Relaxed structures from a DFT study of Ga on As's site at the As core of the 30° Shockley partial in GaAs (F-43m)

They can include metastable forms and reference structures, such as a clean host or a free molecule. Learned potentials proposed many of the starting structures, and made any amorphous part.

The defect in the dipole's cell (As287Ga289, charge -2), relaxed in r2SCAN:
576
Lattice="21.4436 -19.6645 0.9696 20.3312 19.6645 -0.8532 0 0 16.0337" pbc="T T T"
As 12.494 9.412 -0.361
Ga 28.725 10.237 -0.284
As 17.193 6.131 -0.186
As 24.15 6.122 -0.152
Ga 19.51 6.94 -0.151
Ga 26.456 6.94 -0.204
As 19.489 9.395 -0.163
As 26.428 9.389 -0.208
Ga 14.828 10.218 -0.234
Ga 21.805 10.21 -0.156
As 14.856 12.679 -0.205
As 21.91 2.851 -0.072
Ga 17.241 3.674 -0.12
Ga 24.213 3.671 -0.098
As 21.809 12.664 -0.12
Ga 17.189 13.489 -0.131
Ga 24.121 13.488 -0.149
As 24.159 15.939 -0.075
Ga 22.02 0.398 0.046
As 17.253 15.944 -0.045
Ga 19.587 16.778 -0.018
As 12.932 -0.443 0.11
Ga 15.172 0.389 0.069
Ga 26.859 -2.856 0.237
Ga 12.95 -2.891 0.29
As 29.294 -6.933 0.401
As 31.642 -3.583 0.395
Ga 10.739 -6.28 0.484
Ga 31.623 -6.065 0.494
As 10.734 -3.894 0.466
As 8.398 -7.001 0.595
Ga 6.131 -2.872 0.703
Ga 34 -2.807 0.861
As 6.141 -0.405 0.87
Ga 3.915 0.427 0.985
As 41.222 -0.423 1.102
Ga 38.936 0.41 1.162
As 4.223 2.881 1.211
As 34.16 -0.365 1.279
Ga 6.585 3.702 1.277
As 6.635 6.16 1.382
Ga 34.49 3.746 1.506
As 34.529 6.186 1.536
Ga 8.987 6.929 1.549
Ga 11.328 10.257 1.616
As 11.412 2.786 1.664
As 32.19 2.995 1.675
As 13.684 6.123 1.715
Ga 29.909 7 1.673
As 29.893 9.435 1.695
As 9.543 -0.615 1.755
Ga 13.718 3.657 1.783
As 27.622 6.135 1.791
Ga 16.008 6.94 1.802
As 15.999 9.4 1.783
As 22.963 9.391 1.843
Ga 18.323 10.212 1.838
Ga 25.273 10.21 1.804
As 25.27 12.658 1.836
As 18.428 2.854 1.907
As 25.38 2.856 1.91
Ga 20.737 3.67 1.919
Ga 27.677 3.681 1.85
As 20.678 6.123 1.861
Ga 22.99 6.939 1.853
As 18.34 12.669 1.876
Ga 20.662 13.488 1.894
As 23.219 -0.419 2.048
As 30.041 -0.407 1.954
Ga 25.517 0.404 2.009
As 20.714 15.943 1.978
Ga 23.036 16.775 1.955
As 16.284 -0.418 2.118
Ga 11.711 0.35 2.074
Ga 18.572 0.404 2.074
As 18.731 -16.79 2.21
Ga 21.046 -15.961 2.177
As 21.042 -3.686 2.19
Ga 16.396 -2.869 2.22
Ga 23.352 -2.87 2.192
As 21.111 -13.504 2.253
Ga 16.501 -12.669 2.312
Ga 23.433 -12.687 2.264
As 16.504 -10.22 2.334
As 23.452 -10.228 2.291
Ga 18.812 -9.405 2.291
Ga 25.777 -9.413 2.334
As 18.789 -6.953 2.273
As 25.767 -6.955 2.307
Ga 21.099 -6.138 2.258
As 14.106 -3.703 2.3
As 28.051 -3.677 2.284
Ga 30.371 -2.819 2.32
Ga 14.152 -6.15 2.354
Ga 28.093 -6.133 2.378
Ga 9.569 -2.952 2.41
Ga 32.168 0.655 2.376
As 30.45 -10.255 2.483
Ga 11.882 -9.443 2.472
As 11.866 -7.011 2.501
As 32.793 -6.93 2.535
Ga 7.243 -6.181 2.611
As 7.263 -3.744 2.666
Ga 35.135 -6.148 2.757
As 35.19 -3.69 2.844
Ga 7.542 0.38 2.771
Ga 37.548 -2.89 2.938
As 2.818 -0.425 2.987
Ga 0.543 0.417 3.045
As 37.788 -0.437 3.148
Ga 35.507 0.365 3.244
As 7.787 2.82 3.268
As 35.617 2.853 3.46
Ga 10.16 3.574 3.585
As 10.162 6.068 3.589
Ga 33.383 6.985 3.563
As 12.493 9.404 3.647
Ga 31.083 3.848 3.69
As 31.051 6.261 3.68
Ga 12.488 6.925 3.692
Ga 28.74 10.232 3.719
As 14.919 2.845 3.835
As 28.841 2.862 3.842
As 17.186 6.122 3.823
Ga 26.465 6.952 3.801
As 19.489 9.393 3.844
As 26.435 9.402 3.798
Ga 14.824 10.218 3.775
As 14.846 12.682 3.806
As 21.916 2.854 3.932
Ga 17.241 3.665 3.89
Ga 24.217 3.673 3.908
As 24.159 6.126 3.854
Ga 19.506 6.937 3.857
Ga 21.808 10.212 3.851
As 21.82 12.668 3.886
Ga 17.179 13.487 3.882
Ga 24.137 13.492 3.857
As 24.187 15.948 3.932
Ga 22.062 0.403 4.044
Ga 28.912 0.382 3.979
As 17.235 15.943 3.975
Ga 19.566 16.774 3.996
As 19.772 -0.419 4.066
As 26.627 -0.42 4.056
Ga 15.057 0.397 4.092
As 22.184 -16.784 4.177
Ga 17.58 -15.966 4.232
Ga 24.519 -15.957 4.185
As 17.578 -3.693 4.217
As 24.53 -3.691 4.22
Ga 19.876 -2.87 4.186
As 12.745 -0.44 4.192
As 17.643 -13.507 4.299
As 24.587 -13.498 4.273
Ga 19.954 -12.686 4.265
Ga 26.919 -12.676 4.34
As 19.968 -10.229 4.292
Ga 22.285 -9.412 4.291
As 15.33 -6.966 4.339
As 22.267 -6.957 4.271
Ga 17.631 -6.142 4.281
Ga 24.586 -6.144 4.296
Ga 12.937 -2.886 4.301
Ga 26.847 -2.864 4.253
As 13.055 -10.249 4.441
As 26.949 -10.215 4.357
Ga 15.352 -9.411 4.352
As 29.298 -6.93 4.409
As 31.658 -3.581 4.4
Ga 29.287 -9.406 4.459
Ga 10.681 -6.139 4.49
Ga 31.628 -6.064 4.5
As 10.637 -3.674 4.496
As 8.389 -6.989 4.602
Ga 6.181 -2.896 4.714
As 6.402 -0.431 4.829
Ga 34.039 -2.845 4.854
Ga 4.088 0.41 4.947
Ga 32.253 0.65 4.859
As 41.144 -0.426 5.136
Ga 38.861 0.413 5.207
As 4.25 2.872 5.207
As 34.375 -0.431 5.275
Ga 6.605 3.672 5.262
As 6.646 6.138 5.372
Ga 34.512 3.747 5.485
As 34.54 6.184 5.543
As 32.228 2.974 5.638
Ga 8.989 6.924 5.554
Ga 11.327 10.254 5.623
As 11.378 2.777 5.703
As 13.673 6.107 5.73
Ga 29.905 7.008 5.711
As 29.892 9.443 5.715
Ga 13.714 3.637 5.806
Ga 27.67 3.686 5.828
As 27.618 6.14 5.799
Ga 16.003 6.93 5.811
As 15.995 9.392 5.789
Ga 18.323 10.206 5.845
Ga 25.273 10.202 5.815
As 30.241 -0.35 5.948
As 18.436 2.855 5.912
As 25.375 2.857 5.919
Ga 20.744 3.67 5.925
As 20.681 6.123 5.867
Ga 22.992 6.937 5.858
As 22.962 9.388 5.851
As 25.262 12.65 5.851
As 18.343 12.663 5.879
Ga 20.665 13.486 5.898
Ga 18.596 0.404 6.044
Ga 25.484 0.404 6.047
As 20.72 15.942 5.977
Ga 23.04 16.78 5.953
As 16.311 -0.425 6.064
As 23.198 -0.422 6.075
As 18.715 -16.788 6.224
Ga 21.035 -15.958 6.191
As 21.042 -3.688 6.205
Ga 16.412 -2.877 6.211
Ga 23.35 -2.872 6.204
As 21.103 -13.501 6.264
Ga 16.508 -12.668 6.318
Ga 23.426 -12.679 6.275
As 16.508 -10.22 6.347
As 23.452 -10.221 6.301
Ga 18.815 -9.406 6.303
Ga 25.777 -9.403 6.348
As 18.792 -6.955 6.288
As 25.774 -6.944 6.317
Ga 14.165 -6.163 6.347
Ga 21.101 -6.14 6.27
As 14.123 -3.714 6.284
As 28.074 -3.656 6.289
Ga 30.399 -2.782 6.319
Ga 11.63 0.369 6.26
Ga 11.883 -9.447 6.443
As 11.871 -7.012 6.437
Ga 28.103 -6.118 6.384
As 30.45 -10.259 6.489
As 32.788 -6.932 6.545
Ga 7.237 -6.207 6.634
Ga 9.535 -3.015 6.619
As 7.229 -3.77 6.715
Ga 35.128 -6.148 6.776
As 35.173 -3.689 6.879
As 2.864 -0.417 6.922
Ga 37.525 -2.88 6.958
Ga 0.579 0.418 6.998
Ga 7.347 0.422 6.953
As 37.696 -0.42 7.203
As 9.519 -0.622 7.266
Ga 35.405 0.443 7.335
As 7.758 2.848 7.296
As 35.599 2.899 7.483
Ga 10.153 3.59 7.63
As 10.153 6.077 7.602
Ga 33.377 6.986 7.565
Ga 31.085 3.729 7.675
As 31.072 6.179 7.678
Ga 12.485 6.927 7.705
As 12.492 9.405 7.654
Ga 28.728 10.23 7.732
As 14.945 2.847 7.847
As 28.812 2.886 7.84
As 17.193 6.13 7.831
Ga 26.458 6.941 7.812
As 26.429 9.39 7.809
Ga 14.827 10.213 7.782
As 14.854 12.675 7.81
Ga 28.999 0.442 7.913
As 21.914 2.852 7.943
Ga 17.255 3.676 7.896
Ga 24.216 3.672 7.918
As 24.152 6.124 7.865
Ga 19.512 6.94 7.865
As 19.489 9.394 7.853
Ga 21.806 10.209 7.86
As 21.809 12.663 7.896
Ga 17.186 13.486 7.885
Ga 24.122 13.481 7.87
As 24.143 15.933 7.945
As 26.7 -0.408 8.034
As 17.25 15.942 7.971
Ga 19.582 16.776 7.998
As 19.735 -0.417 8.08
Ga 15.213 0.405 8.07
Ga 22.03 0.4 8.061
As 22.194 -16.785 8.177
Ga 17.579 -15.959 8.249
Ga 24.529 -15.961 8.188
As 17.567 -3.689 8.228
As 24.54 -3.681 8.228
Ga 19.867 -2.869 8.195
As 12.968 -0.461 8.155
As 17.64 -13.502 8.312
As 24.59 -13.502 8.273
Ga 19.952 -12.683 8.277
Ga 26.927 -12.699 8.34
As 19.971 -10.227 8.303
Ga 22.287 -9.409 8.302
As 22.273 -6.953 8.281
Ga 17.623 -6.141 8.29
Ga 24.591 -6.135 8.304
Ga 12.992 -2.923 8.305
Ga 26.859 -2.856 8.254
As 13.037 -10.235 8.442
As 26.951 -10.23 8.361
Ga 15.342 -9.414 8.36
As 15.319 -6.965 8.351
As 29.293 -6.933 8.417
As 31.641 -3.583 8.411
Ga 29.284 -9.408 8.465
Ga 10.739 -6.308 8.486
Ga 31.622 -6.065 8.51
As 10.761 -3.901 8.492
As 8.397 -7.005 8.616
Ga 6.113 -2.902 8.745
Ga 33.998 -2.807 8.878
As 6.145 -0.428 8.888
Ga 3.905 0.434 8.991
As 41.207 -0.424 9.114
Ga 38.925 0.411 9.176
As 4.225 2.881 9.229
As 34.158 -0.365 9.298
Ga 6.597 3.674 9.304
As 6.639 6.14 9.391
Ga 34.489 3.746 9.524
As 34.529 6.186 9.555
Ga 8.984 6.932 9.571
Ga 11.327 10.256 9.631
As 11.424 2.801 9.699
As 32.189 2.995 9.693
As 13.687 6.127 9.736
Ga 29.91 6.998 9.689
As 29.895 9.433 9.712
As 9.586 -0.633 9.801
Ga 13.739 3.664 9.814
As 27.622 6.135 9.808
Ga 16.013 6.942 9.821
As 15.999 9.401 9.8
Ga 25.274 10.208 9.824
As 18.434 2.857 9.924
As 25.381 2.857 9.927
Ga 20.742 3.671 9.935
Ga 27.678 3.68 9.867
As 20.68 6.124 9.877
Ga 22.992 6.939 9.87
As 22.964 9.391 9.86
Ga 18.324 10.212 9.855
As 18.339 12.668 9.891
As 25.269 12.656 9.856
Ga 20.66 13.487 9.912
As 30.041 -0.407 9.972
Ga 25.518 0.404 10.027
As 20.709 15.941 9.994
Ga 23.029 16.773 9.98
As 16.294 -0.417 10.123
As 23.219 -0.418 10.067
Ga 11.779 0.381 10.104
Ga 18.582 0.406 10.081
As 18.729 -16.789 10.227
Ga 21.043 -15.959 10.196
As 21.044 -3.685 10.21
Ga 16.409 -2.87 10.231
Ga 23.353 -2.869 10.211
As 21.108 -13.503 10.27
Ga 16.5 -12.669 10.331
Ga 23.43 -12.686 10.282
As 23.451 -10.228 10.308
Ga 18.813 -9.405 10.31
As 18.791 -6.954 10.293
As 25.767 -6.954 10.324
Ga 21.101 -6.138 10.276
As 14.122 -3.707 10.325
As 28.051 -3.676 10.302
Ga 30.371 -2.819 10.338
As 16.504 -10.221 10.354
Ga 25.775 -9.411 10.351
Ga 14.16 -6.158 10.366
Ga 28.092 -6.133 10.395
Ga 9.577 -3.028 10.441
Ga 32.168 0.656 10.395
As 30.448 -10.253 10.497
Ga 11.886 -9.453 10.476
As 11.875 -7.022 10.501
As 32.792 -6.931 10.55
Ga 7.244 -6.192 10.641
As 7.257 -3.752 10.698
Ga 35.134 -6.149 10.773
Ga 7.481 0.394 10.801
As 35.19 -3.691 10.86
Ga 37.547 -2.89 10.955
As 2.807 -0.427 10.987
Ga 0.535 0.418 11.047
As 37.786 -0.436 11.165
Ga 35.505 0.366 11.262
As 7.81 2.821 11.296
As 35.616 2.854 11.479
Ga 10.194 3.596 11.643
As 10.163 6.084 11.602
Ga 33.381 6.99 11.58
Ga 31.083 3.849 11.708
As 31.051 6.263 11.698
Ga 12.492 6.936 11.714
As 12.495 9.412 11.663
Ga 28.739 10.232 11.737
As 17.191 6.127 11.842
Ga 26.464 6.951 11.818
As 26.433 9.399 11.817
Ga 14.826 10.224 11.792
As 14.847 12.686 11.822
As 14.93 2.854 11.861
As 28.84 2.863 11.859
Ga 17.247 3.67 11.907
Ga 24.215 3.671 11.926
As 24.158 6.125 11.872
Ga 19.509 6.939 11.874
As 19.49 9.395 11.861
Ga 21.807 10.212 11.868
As 21.818 12.667 11.903
Ga 17.18 13.49 11.899
Ga 24.134 13.492 11.88
As 24.187 15.947 11.949
Ga 28.911 0.383 11.997
As 21.914 2.854 11.951
As 17.235 15.945 11.992
Ga 19.566 16.775 12.014
As 19.764 -0.417 12.084
As 26.627 -0.42 12.075
Ga 15.065 0.402 12.093
Ga 22.056 0.402 12.061
As 22.183 -16.784 12.192
Ga 17.579 -15.965 12.25
Ga 24.519 -15.958 12.21
As 17.575 -3.689 12.238
As 24.53 -3.69 12.239
Ga 19.873 -2.869 12.203
As 12.768 -0.421 12.213
As 17.641 -13.506 12.318
As 24.587 -13.498 12.287
Ga 19.953 -12.685 12.284
As 19.967 -10.228 12.311
Ga 22.284 -9.411 12.309
As 22.266 -6.956 12.29
Ga 17.628 -6.139 12.298
Ga 24.585 -6.143 12.314
Ga 12.928 -2.875 12.311
Ga 26.847 -2.864 12.271
Ga 26.921 -12.682 12.353
As 26.95 -10.219 12.368
Ga 15.349 -9.408 12.369
As 15.327 -6.963 12.36
As 29.298 -6.93 12.425
As 31.659 -3.581 12.416
As 13.052 -10.243 12.457
Ga 29.286 -9.406 12.476
Ga 10.689 -6.155 12.487
Ga 31.629 -6.064 12.517
As 10.651 -3.709 12.514
As 8.391 -6.993 12.627
Ga 6.181 -2.891 12.764
Ga 34.04 -2.844 12.871
As 6.372 -0.429 12.855
Ga 4.077 0.409 12.942
Ga 32.254 0.651 12.878
As 41.149 -0.424 13.149
Ga 38.865 0.413 13.222
As 4.249 2.87 13.223
As 34.376 -0.431 13.293
Ga 6.605 3.674 13.296
As 6.648 6.143 13.381
Ga 34.511 3.752 13.503
As 34.537 6.191 13.562
Ga 8.991 6.928 13.576
Ga 11.328 10.258 13.641
As 11.418 2.81 13.703
As 32.227 2.975 13.656
As 13.691 6.139 13.747
Ga 29.903 7.012 13.728
As 29.891 9.445 13.733
Ga 13.716 3.675 13.822
Ga 27.668 3.686 13.846
As 27.617 6.141 13.817
Ga 16.013 6.951 13.829
As 16.004 9.408 13.806
Ga 25.263 10.194 13.833
As 18.432 2.854 13.932
As 25.373 2.857 13.936
Ga 20.739 3.667 13.944
As 20.677 6.12 13.885
Ga 22.987 6.932 13.875
As 22.955 9.381 13.868
Ga 18.329 10.216 13.862
As 25.252 12.635 13.87
As 18.347 12.67 13.896
Ga 20.668 13.492 13.916
As 30.242 -0.349 13.966
As 20.723 15.946 13.993
Ga 23.045 16.784 13.973
As 16.293 -0.419 14.086
As 23.191 -0.422 14.093
Ga 18.579 0.402 14.062
Ga 25.479 0.404 14.065
As 18.716 -16.788 14.24
Ga 21.036 -15.959 14.208
As 21.037 -3.686 14.224
Ga 16.393 -2.87 14.227
Ga 23.347 -2.872 14.222
Ga 11.498 0.354 14.214
As 21.105 -13.502 14.28
Ga 16.506 -12.665 14.337
Ga 23.428 -12.68 14.292
As 23.453 -10.222 14.317
Ga 18.812 -9.403 14.321
As 18.786 -6.952 14.307
As 25.776 -6.946 14.332
Ga 21.097 -6.139 14.288
As 14.105 -3.701 14.307
As 28.074 -3.657 14.306
Ga 30.4 -2.782 14.336
As 16.504 -10.217 14.366
Ga 25.779 -9.406 14.362
Ga 14.153 -6.148 14.363
Ga 28.104 -6.119 14.401
As 30.451 -10.256 14.505
Ga 11.879 -9.435 14.461
As 11.863 -7.003 14.459
As 32.789 -6.929 14.562
Ga 9.546 -2.914 14.609
Ga 7.218 -6.202 14.653
As 7.257 -3.788 14.732
Ga 35.13 -6.146 14.794
As 35.175 -3.687 14.896
As 2.871 -0.413 14.938
Ga 37.528 -2.878 14.976
Ga 0.588 0.416 15.012
Ga 7.421 0.417 14.976
Ga 9.515 -0.6 15.168
As 37.704 -0.419 15.221
As 7.732 2.871 15.326
Ga 35.411 0.443 15.352
As 35.601 2.9 15.499
Ga 10.134 3.58 15.614
As 10.157 6.076 15.617
Ga 33.374 6.995 15.585
Ga 31.085 3.731 15.693
As 31.07 6.182 15.695
Ga 12.483 6.935 15.72
Ga 28.997 0.443 15.929
As 14.937 2.843 15.859
As 28.812 2.886 15.857
As 19.723 -0.416 16.1
As 26.698 -0.408 16.05
As 22.195 -16.786 16.192
Ga 24.531 -15.962 16.205
As 17.554 -3.684 16.246
As 24.54 -3.683 16.243
Ga 19.856 -2.868 16.213
Ga 17.581 -15.96 16.265
As 17.641 -13.502 16.328
As 24.593 -13.502 16.289
Ga 19.954 -12.683 16.294
As 19.971 -10.227 16.319
Ga 22.287 -9.409 16.318
As 22.272 -6.954 16.297
Ga 17.613 -6.135 16.308
Ga 24.591 -6.138 16.32
Ga 26.93 -12.696 16.354
As 26.953 -10.228 16.376
Ga 15.337 -9.406 16.378
As 15.309 -6.957 16.368
As 13.03 -10.224 16.465
Ga 29.286 -9.409 16.483
